Relaxed point defects in NdInO3 (Pnma)

Each is one defect in a periodic cell, named by the atoms that it adds and removes. Nearby atoms may have rearranged, and its site needn't be the most stable one. Unless it was free, the lattice is the bulk crystal's, which may come from another functional.

One O vacancy (In16Nd16O47, charge +2), loosely relaxed in r2SCAN:
79
Lattice="0 0 11.2748 -5.9383 -8.1741 5.6374 5.9383 -8.1741 5.6374" pbc="T T T"
Nd -0.349 -2.061 2.982
O 1.158 -3.613 3.88
O -1.799 -3.621 4.556
O -0.231 -6.204 4.91
In 0.035 -4.132 5.624
In 5.912 -8.202 5.665
Nd -2.554 -6.199 5.677
Nd 3.279 -6.153 5.681
O 0.307 -2.046 6.265
O -4.105 -7.705 6.695
O 1.835 -7.708 6.701
O 1.852 -4.632 6.746
O 4.729 -7.619 7.35
O -1.093 -4.755 7.3
O -1.134 -7.734 7.387
O -2.66 -10.247 7.787
O 3.296 -10.188 7.932
Nd 0.414 -6.223 8.317
In -2.782 -4.143 8.331
In -2.966 -8.162 8.453
In 2.994 -8.118 8.494
Nd -0.329 -1.958 8.513
Nd -0.382 -10.169 8.624
O -3.338 -6.053 9.137
O 2.684 -6.081 9.196
O 1.133 -11.762 9.501
O -4.784 -8.663 9.523
O 1.151 -8.616 9.515
O 1.222 -3.42 9.585
O -1.844 -3.542 10.125
O -1.835 -11.799 10.215
O -1.845 -8.662 10.215
O 4.121 -8.607 10.251
O -0.333 -6.111 10.549
O -0.332 -14.3 10.702
Nd -3.35 -10.248 11.125
Nd 2.618 -10.224 11.093
In 0.014 -4.071 11.228
In 0.01 -12.256 11.29
In -0.009 -8.137 11.255
Nd -2.625 -6.068 11.336
Nd 3.326 -6.23 11.449
O 0.317 -10.203 11.858
O 0.261 -2.049 12.006
O 1.801 -4.651 12.34
O 1.809 -12.825 12.408
O 1.759 -7.678 12.415
O -4.172 -7.513 12.375
O -1.213 -4.627 12.937
O 4.775 -7.74 13.038
O -1.089 -7.786 13.104
O -0.989 -12.547 13.2
O 3.284 -10.29 13.331
O -2.772 -10.17 13.371
Nd 0.347 -14.355 13.912
Nd 0.351 -6.08 13.929
Nd -0.513 -10.116 14.026
In -2.951 -12.24 14.137
In 2.909 -8.288 14.115
In -3.015 -8.128 14.065
In 2.959 -4.115 14.081
O -3.314 -6.091 14.738
O 2.63 -6.21 14.76
O -4.845 -8.565 15.143
O 1.223 -9.088 15.266
O -1.667 -11.529 15.784
O 4.143 -8.705 15.814
O -1.888 -8.574 15.857
O -0.286 -14.203 16.175
Nd -3.345 -10.147 16.83
In 0.028 -16.296 16.909
In 0.011 -8.258 16.883
In -0.104 -12.238 17.041
Nd 2.702 -10.192 16.987
O 1.906 -12.537 17.741
O 0.331 -10.256 17.677
O -1.212 -12.922 18.669
In 2.942 -12.267 19.708
Nd 0.291 -14.398 19.754

One O vacancy (In16Nd16O47, charge +1, atomic moments summing to 0.5 μB), loosely relaxed in r2SCAN:
79
Lattice="0 0 11.2748 -5.9383 -8.1741 5.6374 5.9383 -8.1741 5.6374" pbc="T T T"
Nd -0.351 -2.068 2.962
O 1.159 -3.609 3.893
O -1.791 -3.567 4.55
O -0.273 -6.165 4.93
In 0.003 -4.111 5.644
Nd -2.58 -6.184 5.732
Nd 3.31 -6.135 5.702
O 0.308 -2.048 6.312
O -4.129 -7.687 6.722
O 1.818 -7.666 6.712
O 1.827 -4.617 6.729
O 4.732 -7.598 7.332
O -1.147 -7.701 7.381
O -1.158 -4.681 7.354
O -2.666 -10.235 7.779
O 3.296 -10.194 7.851
Nd 0.375 -6.179 8.332
In -2.929 -4.096 8.42
In -2.965 -8.177 8.466
In 2.982 -8.135 8.474
Nd -0.357 -2.009 8.549
Nd -0.369 -10.204 8.569
O -3.306 -6.108 9.154
O 2.66 -6.103 9.179
O 1.151 -11.744 9.521
O -4.769 -8.711 9.55
O 1.156 -8.67 9.523
O 1.187 -3.49 9.564
O -1.826 -11.795 10.205
O -1.819 -8.701 10.206
O 4.133 -8.648 10.213
O -1.819 -3.544 10.162
O -0.32 -14.3 10.617
O -0.326 -6.127 10.568
Nd -3.347 -10.253 11.135
Nd 2.609 -10.207 11.118
In 0.01 -12.261 11.28
In -5.921 -8.156 11.281
In -0.002 -8.163 11.264
In 0.01 -4.083 11.253
Nd 3.346 -6.17 11.415
Nd -2.615 -6.098 11.366
O 0.319 -10.216 11.926
O 0.274 -2.043 11.989
O 1.813 -4.626 12.344
O 1.801 -12.831 12.381
O 1.788 -7.654 12.375
O -4.161 -7.554 12.382
O 4.772 -7.671 13.02
O -1.175 -4.624 12.978
O -1.061 -12.637 13.125
O -1.11 -7.744 13.077
O -2.723 -10.186 13.377
O 3.282 -10.25 13.351
Nd 0.357 -14.342 13.936
Nd 0.365 -6.103 13.957
In -2.973 -12.253 14.112
Nd -0.47 -10.171 14.106
In 2.937 -8.233 14.096
In -3.001 -8.146 14.085
In -2.97 -4.093 14.096
In 2.978 -4.107 14.075
O 2.65 -6.172 14.764
O -3.293 -6.106 14.779
O 1.199 -8.906 15.22
O -4.812 -8.643 15.161
O -1.752 -11.619 15.789
O 4.13 -8.705 15.82
O -1.86 -8.629 15.853
O -0.296 -14.274 16.182
Nd -3.349 -10.182 16.819
In -0.002 -12.24 16.89
Nd 2.666 -10.202 16.917
In 0.012 -8.214 16.888
In 5.92 -8.183 16.913
O 0.334 -10.231 17.627
O 1.882 -12.652 17.888
O -1.156 -12.812 18.614
Nd 0.337 -14.318 19.661

One Nd vacancy (In16Nd15O48, charge -3), loosely relaxed in r2SCAN:
79
Lattice="0 0 11.2748 -5.9383 -8.1741 5.6374 5.9383 -8.1741 5.6374" pbc="T T T"
Nd -0.384 -2.052 2.933
O 1.122 -3.656 3.862
O -1.756 -3.51 4.497
O -0.366 -6.132 4.942
In -0.009 -8.182 5.645
In -0.008 -4.08 5.645
Nd -2.611 -6.131 5.783
Nd 3.412 -6.132 5.844
O 0.32 -2.045 6.343
O -3.934 -7.885 6.498
O 1.757 -7.625 6.746
O 1.759 -4.641 6.741
O 4.625 -7.736 7.219
O -1.165 -7.671 7.386
O -1.165 -4.592 7.385
O -2.694 -10.207 7.772
O 3.251 -10.246 7.779
Nd 0.334 -6.13 8.345
In -2.96 -12.262 8.461
In 2.957 -12.274 8.466
In 2.983 -8.166 8.46
In -3.084 -8.125 8.451
Nd -0.409 -10.212 8.569
Nd -0.411 -2.048 8.569
O -3.117 -6.13 9.132
O 2.613 -6.131 9.169
O 1.141 -11.72 9.524
O 1.169 -8.712 9.549
O 1.163 -3.555 9.542
O -4.692 -8.897 9.624
O -1.777 -11.685 10.151
O -1.814 -8.678 10.192
O 4.145 -8.711 10.185
O -1.816 -3.584 10.194
O -0.282 -14.306 10.492
O -0.27 -6.131 10.6
Nd 2.583 -10.259 11.172
Nd -3.3 -10.236 11.176
In -5.905 -8.163 11.223
In 0.028 -16.291 11.312
In 0.028 -12.32 11.312
In 0.008 -8.175 11.28
Nd -2.59 -6.132 11.342
In 0.007 -4.086 11.279
Nd 3.378 -6.128 11.352
O 0.288 -10.205 11.979
O 0.287 -2.055 11.978
O 2.007 -12.549 12.131
O -4.096 -7.646 12.355
O 1.824 -7.631 12.36
O 1.83 -4.62 12.352
O -1.311 -12.704 12.858
O 4.799 -7.74 13.045
O -1.154 -7.633 13.015
O -1.15 -4.626 13.018
O -2.686 -10.193 13.417
O 3.243 -10.231 13.408
Nd 0.407 -6.129 14.005
In -2.956 -12.272 14.096
In 2.854 -12.311 14.087
In -2.981 -8.164 14.106
In 2.978 -8.174 14.098
Nd -0.383 -10.211 14.208
O -3.295 -6.13 14.818
O 2.696 -6.13 14.815
O 1.124 -8.606 15.139
O -4.793 -8.72 15.164
O 1.244 -11.54 15.26
O -1.797 -11.731 15.825
O -1.755 -8.755 15.772
O 4.161 -8.75 15.788
O -0.306 -14.307 16.552
Nd -3.355 -10.182 16.812
Nd 2.636 -10.202 16.814
In 0.034 -12.275 16.86
O 0.318 -10.217 17.617
O 1.845 -12.79 17.988
O -1.139 -12.699 18.681
Nd 0.354 -14.305 19.509

One Nd vacancy (In16Nd15O48, charge -2, atomic moments summing to 0.9 μB), loosely relaxed in r2SCAN:
79
Lattice="0 0 11.2748 -5.9383 -8.1741 5.6374 5.9383 -8.1741 5.6374" pbc="T T T"
Nd -0.359 -2.109 2.966
O 1.145 -3.674 3.895
O -1.764 -3.536 4.511
O -0.325 -6.132 4.938
In -0.007 -8.17 5.669
Nd -2.593 -6.131 5.744
Nd 3.308 -6.126 5.678
In -0.006 -4.091 5.669
O 0.317 -2.056 6.342
O -3.937 -7.862 6.497
O 1.779 -7.62 6.753
O 1.781 -4.639 6.752
O 4.626 -7.497 7.213
O -1.164 -7.662 7.395
O -1.163 -4.599 7.395
O -2.698 -10.196 7.783
O 3.301 -10.183 7.763
In -2.962 -12.234 8.447
Nd 0.315 -6.13 8.388
In 2.958 -12.249 8.457
In -3.085 -8.115 8.45
In 2.974 -8.133 8.481
In 2.972 -4.129 8.483
Nd -0.409 -10.213 8.56
Nd -0.413 -2.05 8.563
O -3.116 -6.131 9.157
O 2.599 -6.131 9.235
O 1.155 -11.701 9.517
O 1.161 -8.713 9.547
O 1.154 -3.553 9.545
O -4.702 -8.894 9.612
O -1.823 -11.777 10.231
O -1.804 -8.711 10.176
O 4.163 -8.731 10.155
O -1.809 -3.559 10.182
O -0.295 -14.306 10.443
O -0.281 -6.133 10.644
Nd 2.577 -10.267 11.171
Nd -3.316 -10.235 11.172
In -5.911 -8.174 11.218
In 0.048 -16.253 11.285
In 0.05 -12.359 11.284
In -0.007 -8.206 11.278
In -0.008 -4.056 11.279
Nd -2.593 -6.131 11.352
Nd 3.358 -6.129 11.413
O 0.261 -10.264 11.989
O 0.26 -1.997 11.991
O 2.004 -12.573 12.13
O -4.077 -7.682 12.336
O 1.82 -7.688 12.34
O 1.827 -4.567 12.332
O -1.305 -12.934 12.857
O -1.14 -7.675 13.033
O -1.134 -4.587 13.038
O 4.813 -7.784 13.063
O -2.636 -10.257 13.403
O 3.237 -10.242 13.417
Nd 0.391 -6.133 13.986
In 2.852 -12.322 14.088
In -2.981 -8.187 14.097
In 2.978 -8.203 14.084
Nd -0.358 -10.152 14.239
O 2.696 -6.131 14.67
O -3.29 -6.13 14.775
O 1.233 -11.542 15.247
O -4.78 -8.739 15.158
O 1.145 -8.586 15.17
O -1.78 -11.71 15.799
O -1.763 -8.728 15.784
O 4.123 -8.672 15.859
O -0.312 -14.306 16.637
Nd -3.363 -10.173 16.812
Nd 2.622 -10.205 16.809
In 0.028 -12.263 16.855
O 0.317 -10.205 17.616
O 1.864 -12.753 17.969
O -1.123 -12.649 18.702
Nd 0.361 -14.303 19.463

One In vacancy (In15Nd16O48, charge -3), loosely relaxed in r2SCAN:
79
Lattice="0 0 11.2748 -5.9383 -8.1741 5.6374 5.9383 -8.1741 5.6374" pbc="T T T"
Nd -0.359 -1.963 2.724
In 2.97 -4.088 2.818
O 1.148 -3.505 3.898
O -1.802 -3.551 4.554
O -0.313 -6.113 4.986
In 0.001 -0.002 5.637
Nd -2.626 -6.148 5.705
In 0.005 -4.039 5.664
Nd 3.522 -6.413 5.76
O 0.308 -2.034 6.444
O -3.941 -7.715 6.732
O 1.837 -4.704 6.704
O 1.805 -7.744 6.759
O -1.226 -4.719 7.317
O -1.037 -7.777 7.458
O 4.72 -7.788 7.534
O -2.684 -10.234 7.728
O 3.239 -10.236 7.812
Nd 0.393 -6.12 8.259
Nd -0.374 -10.227 8.517
In -2.908 -8.17 8.485
In -2.968 -4.088 8.455
In 2.97 -4.088 8.455
In 2.941 -8.171 8.56
Nd -0.404 -1.841 8.779
O -3.277 -6.126 9.162
O 2.594 -6.112 9.226
O -4.807 -8.693 9.493
O 1.159 -3.485 9.493
O 1.166 -11.72 9.557
O 1.158 -8.77 9.587
O -1.774 -11.607 10.132
O -1.797 -8.709 10.204
O -1.809 -3.563 10.201
O 4.033 -8.617 10.361
O -0.316 -6.146 10.495
O -0.268 -14.178 10.664
Nd -3.384 -10.198 11.138
Nd 2.597 -10.26 11.176
In 0.056 -4.158 11.235
In -0.054 -12.193 11.313
In 0.001 -8.176 11.274
Nd 3.386 -6.152 11.41
Nd -2.595 -6.093 11.372
O 0.27 -2.173 11.884
O 0.318 -10.206 12.053
O -4.032 -7.734 12.188
O 1.811 -12.787 12.345
O 1.798 -7.639 12.346
O 1.777 -4.743 12.416
O -1.156 -7.582 12.962
O -1.164 -4.632 12.989
O -1.158 -12.867 13.054
O 4.808 -7.657 13.054
O -2.592 -10.238 13.322
O 3.279 -10.224 13.385
Nd 0.407 -14.508 13.77
In -2.94 -8.18 13.989
Nd 0.375 -6.123 14.031
In 2.91 -8.179 14.064
In -2.968 -4.088 14.092
Nd -0.392 -10.23 14.29
O -3.238 -6.114 14.735
O 2.685 -6.115 14.82
O -4.718 -8.562 15.015
O 1.04 -8.575 15.092
O 1.227 -11.632 15.23
O -1.835 -11.646 15.844
O -1.804 -8.606 15.789
O 3.943 -8.636 15.816
O -0.307 -14.317 16.104
Nd 2.627 -10.203 16.842
Nd -3.52 -9.937 16.788
In -0.003 -12.312 16.883
In 0.001 -8.175 16.912
O 0.314 -10.239 17.561
O 1.804 -12.8 17.993
O -1.145 -12.845 18.65
Nd 0.36 -14.388 19.824

One In vacancy (In15Nd16O48, charge -2, atomic moments summing to 0.9 μB), loosely relaxed in r2SCAN:
79
Lattice="0 0 11.2748 -5.9383 -8.1741 5.6374 5.9383 -8.1741 5.6374" pbc="T T T"
Nd -0.354 -1.99 2.742
O 1.15 -3.511 3.908
O -1.797 -3.545 4.547
O -0.311 -6.115 4.995
In 0 -0.001 5.637
Nd 3.51 -6.388 5.732
Nd -2.636 -6.144 5.701
In 0.001 -4.042 5.67
O 0.306 -2.031 6.448
O -3.941 -7.726 6.73
O 1.836 -4.702 6.709
O 1.815 -7.742 6.755
O -1.232 -4.725 7.315
O -1.038 -7.787 7.459
O 4.731 -7.819 7.493
O -2.683 -10.237 7.74
O 3.235 -10.235 7.821
Nd 0.381 -6.126 8.258
Nd -0.376 -10.231 8.511
In -2.909 -8.176 8.489
In 2.935 -8.185 8.548
In -2.969 -4.088 8.455
In 2.97 -4.088 8.455
Nd -0.424 -1.847 8.782
O -3.279 -6.13 9.162
O 2.605 -6.122 9.204
O -4.808 -8.69 9.497
O 1.17 -3.47 9.508
O 1.163 -11.727 9.56
O 1.159 -8.771 9.588
O -1.769 -11.621 10.136
O -1.796 -8.713 10.209
O -1.799 -3.556 10.192
O 4.041 -8.611 10.334
O -0.316 -6.144 10.498
O -0.257 -14.193 10.662
Nd -3.38 -10.205 11.142
Nd 2.601 -10.258 11.174
In 0.049 -4.151 11.233
In -0.047 -12.2 11.315
In 0.001 -8.176 11.274
Nd -2.599 -6.093 11.374
Nd 3.382 -6.146 11.407
O 0.26 -2.158 11.886
O 0.318 -10.208 12.05
O -4.04 -7.74 12.214
O 1.797 -7.635 12.341
O 1.801 -12.794 12.355
O 1.771 -4.728 12.411
O -1.169 -12.882 13.039
O -1.157 -7.582 12.961
O -1.162 -4.625 12.987
O 4.809 -7.66 13.051
O -2.603 -10.228 13.344
O 3.282 -10.22 13.386
Nd 0.426 -14.504 13.766
In -2.934 -8.166 14.001
Nd 0.379 -6.119 14.037
In 2.911 -8.173 14.059
In -2.968 -4.088 14.092
In 2.97 -4.088 14.093
Nd -0.379 -10.223 14.29
O -3.233 -6.115 14.726
O 2.685 -6.113 14.809
O 1.042 -8.565 15.091
O -4.73 -8.531 15.056
O 1.233 -11.626 15.232
O -1.834 -11.648 15.839
O -1.813 -8.608 15.794
O 3.943 -8.625 15.818
O -0.304 -14.32 16.1
Nd 2.637 -10.207 16.846
Nd -3.509 -9.962 16.816
In 0.001 -12.309 16.877
In 0.001 -8.175 16.912
O 0.312 -10.236 17.552
O 1.799 -12.806 18
O -1.148 -12.839 18.64
Nd 0.355 -14.36 19.804

One interstitial O atom (In16Nd16O49, charge -2), loosely relaxed in r2SCAN:
81
Lattice="0 0 11.2748 -5.9383 -8.1741 5.6374 5.9383 -8.1741 5.6374" pbc="T T T"
In 2.967 -4.094 2.825
Nd -0.341 -2.02 2.92
O 1.125 -3.575 3.894
O -1.817 -3.582 4.515
O -0.396 -6.168 4.946
Nd -2.815 -5.936 5.633
In -0.017 -4.119 5.633
In -0.007 -0.05 5.64
In -0.217 -8.211 5.698
Nd 3.338 -6.181 5.755
O -2.351 -8.075 6.14
O 0.277 -2.089 6.355
O 1.84 -7.742 6.623
O 1.794 -4.677 6.696
O -4.483 -7.202 6.951
O -1.247 -4.704 7.305
O 4.702 -7.568 7.373
O 3.321 -10.209 7.695
O -2.677 -10.228 7.855
O -0.657 -7.92 7.936
In -2.883 -8.059 8.288
Nd 0.416 -6.047 8.332
In 2.957 -8.182 8.436
In -2.935 -4.068 8.494
Nd -0.37 -1.921 8.607
Nd -0.359 -10.151 8.653
O 2.687 -6.121 9.128
O -3.251 -6.077 9.169
O 1.207 -11.813 9.5
O -4.76 -8.684 9.522
O 1.125 -3.54 9.457
O 1.355 -8.8 9.675
O -1.82 -11.708 10.187
O 4.187 -8.742 10.152
O -1.761 -3.415 10.171
O -1.9 -8.565 10.267
O -0.301 -14.27 10.492
O -0.275 -6.06 10.555
Nd -3.369 -10.164 11.056
In -0.029 -12.268 11.219
Nd 2.616 -10.249 11.178
In 0.026 -8.102 11.203
In 0.036 -16.276 11.33
In 0.027 -4.015 11.259
Nd -2.578 -6.203 11.383
Nd 3.326 -6.08 11.363
O 0.255 -10.168 11.759
O 0.417 -1.969 11.983
O 1.788 -12.486 12.362
O -4.125 -7.722 12.36
O 1.796 -7.608 12.387
O 1.782 -4.621 12.38
O -1.139 -7.584 12.932
O -1.137 -12.721 13.011
O -1.13 -4.578 12.979
O 4.823 -7.749 13.081
O -2.638 -10.272 13.235
O 3.245 -10.184 13.447
Nd -0.217 -10.311 14.017
Nd 0.341 -6.123 14
In -2.949 -4.057 14.009
Nd 0.292 -14.204 14.116
In -2.979 -12.209 14.058
In -2.886 -8.254 14.054
In 2.954 -8.135 14.112
O -3.205 -6.162 14.646
O 2.625 -6.114 14.813
O 1.14 -11.794 15.209
O 1.188 -8.727 15.204
O -4.697 -8.648 15.228
O -1.531 -9.135 15.388
O -1.911 -11.96 15.928
O 4.157 -8.614 15.865
O -0.291 -14.345 16.376
Nd -3.177 -10.159 16.823
Nd 2.535 -10.101 16.773
In -0.02 -12.241 16.96
O 0.261 -10.252 17.665
O 1.808 -12.833 17.966
O -1.189 -12.85 18.668
Nd 0.422 -14.336 19.553

One interstitial O atom (In16Nd16O49, charge -1, atomic moments summing to 0.9 μB), loosely relaxed in r2SCAN:
81
Lattice="0 0 11.2748 -5.9383 -8.1741 5.6374 5.9383 -8.1741 5.6374" pbc="T T T"
Nd -0.33 -2.024 2.924
O 1.129 -3.587 3.899
O -1.829 -3.604 4.542
O -0.412 -6.184 4.97
Nd -2.776 -5.832 5.629
In 0.007 -4.116 5.644
In 0.004 -0.046 5.64
In -0.142 -8.217 5.675
In -5.866 -8.108 5.677
Nd 3.368 -6.188 5.75
O -2.655 -8.112 5.858
O 0.299 -2.088 6.344
O 1.844 -7.728 6.655
O 1.8 -4.695 6.708
O -4.36 -7.23 6.943
O -1.207 -4.674 7.337
O 4.767 -7.575 7.378
O 3.333 -10.206 7.707
O -0.833 -7.894 7.725
O -2.684 -10.208 7.807
In -2.927 -8.091 8.348
Nd 0.413 -6.103 8.331
In 2.992 -8.179 8.441
In -2.968 -12.252 8.47
In -2.931 -4.064 8.504
Nd -0.372 -10.136 8.634
Nd -0.375 -1.946 8.587
O 2.689 -6.134 9.127
O -3.251 -6.076 9.186
O 1.205 -11.762 9.507
O -4.74 -8.7 9.533
O 1.139 -3.547 9.482
O 1.291 -8.734 9.623
O -1.814 -11.68 10.183
O 4.189 -8.757 10.153
O -1.861 -8.58 10.243
O -1.763 -3.402 10.172
O -0.266 -14.267 10.518
O -0.297 -6.075 10.551
Nd -3.338 -10.152 11.118
In -0.024 -12.247 11.217
Nd 2.597 -10.228 11.17
In 0.027 -8.101 11.24
In -0.005 -4.038 11.257
Nd -2.594 -6.218 11.408
Nd 3.352 -6.073 11.367
O 0.268 -10.156 11.803
O 0.382 -1.978 11.981
O 1.811 -4.564 12.346
O 1.79 -12.478 12.372
O -4.104 -7.754 12.368
O 1.792 -7.57 12.393
O -1.13 -12.727 13.001
O -1.139 -7.621 12.991
O -1.138 -4.602 12.983
O 4.811 -7.731 13.051
O -2.617 -10.26 13.32
O 3.242 -10.177 13.434
Nd -0.233 -10.281 14.042
Nd 0.347 -6.123 14.011
Nd 0.322 -14.201 14.114
In -2.973 -12.242 14.053
In -2.903 -8.241 14.124
In 2.961 -8.13 14.106
O -3.222 -6.147 14.666
O 2.635 -6.102 14.812
O 1.139 -11.784 15.197
O -4.751 -8.666 15.184
O 1.182 -8.711 15.198
O -1.547 -9.121 15.537
O -1.872 -12.002 15.898
O 4.148 -8.582 15.871
O -0.267 -14.346 16.349
Nd -3.267 -10.339 16.799
Nd 2.563 -10.095 16.78
In 0.001 -12.24 16.965
O 0.303 -10.247 17.668
O 1.807 -12.851 17.976
O -1.18 -12.834 18.671
Nd 0.412 -14.343 19.559
In 2.979 -12.225 19.645

One interstitial Nd atom (In16Nd17O48, charge +3), loosely relaxed in r2SCAN:
81
Lattice="0 0 11.2748 -5.9383 -8.1741 5.6374 5.9383 -8.1741 5.6374" pbc="T T T"
In -2.942 -4.082 2.826
Nd -0.295 -2.013 2.79
O 1.247 -3.411 3.973
O -1.62 -3.63 4.468
O -0.389 -6.324 4.739
In 0.344 -4.566 5.396
Nd -2.613 -6.051 5.742
In -5.857 -8.088 5.757
Nd 3.38 -6.323 5.775
Nd -1.294 -2.316 6.227
O 1.791 -7.752 6.748
O 1.862 -4.804 6.746
O 0.698 -1.837 6.687
O -4.177 -7.432 6.824
O -1.075 -4.529 7.173
O -1.207 -7.603 7.296
O 4.824 -7.729 7.497
O -2.756 -10.223 7.735
O 3.298 -10.212 7.842
Nd 0.354 -6.168 8.325
In -2.999 -8.141 8.425
In 2.971 -4.125 8.449
Nd -0.495 -10.238 8.494
In 2.979 -8.2 8.512
Nd -0.269 -1.894 9.027
O -3.246 -6.081 9.125
O 2.643 -6.187 9.182
O 1.087 -11.724 9.49
O 1.04 -8.681 9.486
O -4.799 -8.661 9.55
O 1.218 -3.568 9.574
O -1.795 -11.764 10.115
O -1.838 -8.698 10.085
O -1.8 -3.529 10.193
O 4.101 -8.804 10.343
O -0.324 -6.096 10.539
O -0.305 -14.339 10.569
Nd 2 -10.178 10.985
Nd -3.183 -10.226 11.194
In -0.158 -8.098 11.211
In -0.091 -12.35 11.255
In -5.719 -8.018 11.317
In 0.043 -4.123 11.271
Nd 3.316 -6.212 11.39
Nd -2.615 -5.978 11.376
O 0.317 -2.027 11.815
O -0.032 -10.2 11.891
O 1.905 -12.487 12.193
O 1.735 -7.77 12.328
O 1.788 -4.705 12.386
O -4.096 -7.405 12.459
O -1.273 -7.578 12.91
O -1.197 -12.883 12.975
O -1.126 -4.567 12.995
O 4.83 -7.845 13.081
O -2.633 -10.248 13.451
O 3.149 -10.209 13.49
Nd 0.347 -6.228 13.809
Nd 0.352 -14.252 14.071
In 2.947 -12.253 14.118
In -2.944 -8.157 14.098
In 2.946 -4.139 14.09
Nd -0.377 -10.281 14.235
In 2.942 -8.168 14.152
O -3.289 -6.073 14.815
O 2.563 -6.15 14.85
O 1.077 -11.893 15.118
O 1.202 -8.817 15.215
O -4.644 -8.614 15.33
O -1.806 -11.828 15.817
O -1.75 -8.802 15.75
O 4.133 -8.64 15.952
O -0.342 -14.313 16.266
Nd -3.244 -10.271 16.76
In -0.026 -12.279 16.931
Nd 2.562 -10.232 16.881
In -0.018 -8.235 16.889
O 0.236 -10.253 17.581
O 1.844 -12.625 17.961
O -1.207 -12.854 18.633
Nd 0.375 -14.28 19.637

One interstitial Nd atom (In16Nd17O48, charge +2, atomic moments summing to 0.8 μB), loosely relaxed in r2SCAN:
81
Lattice="0 0 11.2748 -5.9383 -8.1741 5.6374 5.9383 -8.1741 5.6374" pbc="T T T"
In 2.925 -4.095 2.836
Nd -0.383 -1.989 2.911
O 1.036 -3.555 4.114
O -1.969 -3.293 4.42
O -0.592 -6.236 4.667
In 1.253 -5.51 5.138
Nd -2.812 -6.199 5.67
In -5.816 -8.181 5.774
Nd 3.804 -6.24 5.829
Nd -0.595 -3.453 6.087
O 1.78 -7.513 6.612
O 0.516 -1.684 6.73
O -4.138 -7.621 6.89
O 1.444 -4.464 6.964
O -1.137 -7.885 7.399
O -1.417 -5.038 7.369
O 4.852 -7.649 7.474
O 3.259 -10.088 7.701
O -2.786 -10.253 7.853
In 2.908 -12.146 8.418
Nd -0.437 -10.199 8.426
In 2.949 -8.111 8.434
Nd 0.268 -6.278 8.406
In 2.894 -4.077 8.466
In -2.998 -8.169 8.553
Nd -0.311 -1.796 8.891
O 2.603 -6.112 9.134
O -3.301 -6.138 9.259
O 1.083 -11.633 9.519
O 1.079 -8.612 9.46
O 1.191 -3.423 9.646
O -4.788 -8.764 9.667
O -1.801 -8.866 10.143
O -1.806 -3.44 10.137
O 4.106 -8.592 10.243
O -1.949 -12.034 10.352
O -0.002 -14.3 10.639
O -0.337 -6.113 10.668
Nd 2.412 -10.014 11.067
Nd -3.345 -10.278 11.182
In -0.123 -8.203 11.214
In -0.025 -4.045 11.25
In 0.017 -12.18 11.287
Nd 3.317 -6.113 11.345
Nd -2.672 -6.004 11.447
O 0.228 -10.178 12
O 0.305 -2.03 11.971
O 1.764 -7.708 12.281
O 1.783 -12.748 12.362
O 1.761 -4.642 12.389
O -4.216 -7.386 12.455
O -1.299 -7.634 12.892
O -1.18 -12.797 13.032
O -1.197 -4.509 12.977
O 4.7 -7.482 13.062
O 3.578 -10.311 13.154
O -2.67 -10.223 13.387
Nd 0.253 -6.182 13.645
In -3.009 -8.157 14.05
In 2.952 -8.197 14.038
Nd 0.413 -14.214 14.078
In 2.963 -12.254 14.094
Nd -0.43 -10.275 14.222
O -3.276 -6.022 14.695
O 2.559 -6.15 14.778
O 1.123 -11.805 15.108
O 1.207 -8.787 15.116
O -4.631 -8.594 15.353
O -1.821 -8.786 15.745
O -1.858 -11.807 15.844
O 4.163 -8.541 15.89
O -0.33 -14.256 16.264
Nd -3.29 -10.255 16.84
Nd 2.56 -10.174 16.793
In -0.083 -8.211 16.829
In -0.031 -12.235 16.895
In 0.001 -16.246 16.988
O 0.266 -10.194 17.497
O 1.818 -12.564 17.928
O -1.151 -12.617 18.701
Nd 0.374 -14.164 19.612

One interstitial In atom (In17Nd16O48, charge +3), loosely relaxed in r2SCAN:
81
Lattice="0 0 11.2748 -5.9383 -8.1741 5.6374 5.9383 -8.1741 5.6374" pbc="T T T"
In -2.96 -4.081 2.826
In 2.918 -4.105 2.872
Nd -0.281 -1.952 2.854
O 1.266 -3.304 4.056
O -1.54 -3.738 4.436
O -0.436 -6.399 4.676
In 0.471 -4.72 5.282
In -5.874 -8.11 5.715
Nd -2.618 -6.069 5.743
Nd 3.409 -6.328 5.811
In -1.201 -2.648 6.115
O 1.816 -7.805 6.704
O 0.522 -1.803 6.682
O -4.191 -7.462 6.796
O 1.832 -4.858 6.783
O -1.07 -4.564 7.14
O -1.189 -7.608 7.283
O 4.807 -7.749 7.493
O -2.788 -10.203 7.746
O 3.317 -10.228 7.852
In -3.001 -8.138 8.407
Nd 0.336 -6.176 8.355
Nd -0.496 -10.265 8.495
In 2.961 -8.232 8.524
In 2.956 -4.158 8.462
Nd -0.294 -1.951 8.931
O -3.218 -6.061 9.072
O 2.644 -6.237 9.191
O 1.105 -11.717 9.509
O 1.057 -8.698 9.49
O -4.829 -8.547 9.568
O 1.167 -3.634 9.57
O -1.856 -8.684 10.08
O -1.833 -3.498 10.142
O -1.826 -11.714 10.179
O 4.186 -9.018 10.403
O -0.309 -14.322 10.573
O -0.347 -6.106 10.578
Nd 2.083 -10.144 11.075
Nd -3.249 -10.143 11.213
In -0.162 -8.131 11.188
In -0.09 -12.318 11.27
In -0.028 -4.102 11.282
Nd -2.68 -6.051 11.359
Nd 3.298 -6.082 11.42
O 0 -10.193 11.931
O 0.275 -2.036 11.855
O 1.919 -12.473 12.176
O 1.732 -7.745 12.308
O 1.736 -4.656 12.44
O -4.173 -7.476 12.456
O -1.317 -7.675 12.895
O -1.223 -4.658 12.944
O -1.19 -12.881 13.006
O 4.673 -7.488 13.054
O 3.399 -10.208 13.242
O -2.721 -10.282 13.461
Nd 0.292 -6.278 13.731
Nd 0.362 -14.288 14.095
In 2.943 -12.22 14.072
In -2.992 -8.157 14.12
In 2.947 -8.14 14.115
Nd -0.441 -10.298 14.225
O -3.298 -6.084 14.815
O 2.416 -6.08 14.954
O 1.066 -11.894 15.073
O 1.232 -8.876 15.143
O -4.673 -8.672 15.319
O -1.767 -8.85 15.75
O -1.87 -11.881 15.868
O 4.123 -8.638 15.886
O -0.363 -14.301 16.28
Nd -3.304 -10.285 16.776
In -0.022 -12.265 16.91
Nd 2.582 -10.211 16.899
In -0.012 -8.266 16.862
In 0.035 -16.239 17.008
O 0.262 -10.255 17.569
O 1.815 -12.663 17.962
O -1.192 -12.679 18.693
Nd 0.364 -14.194 19.625
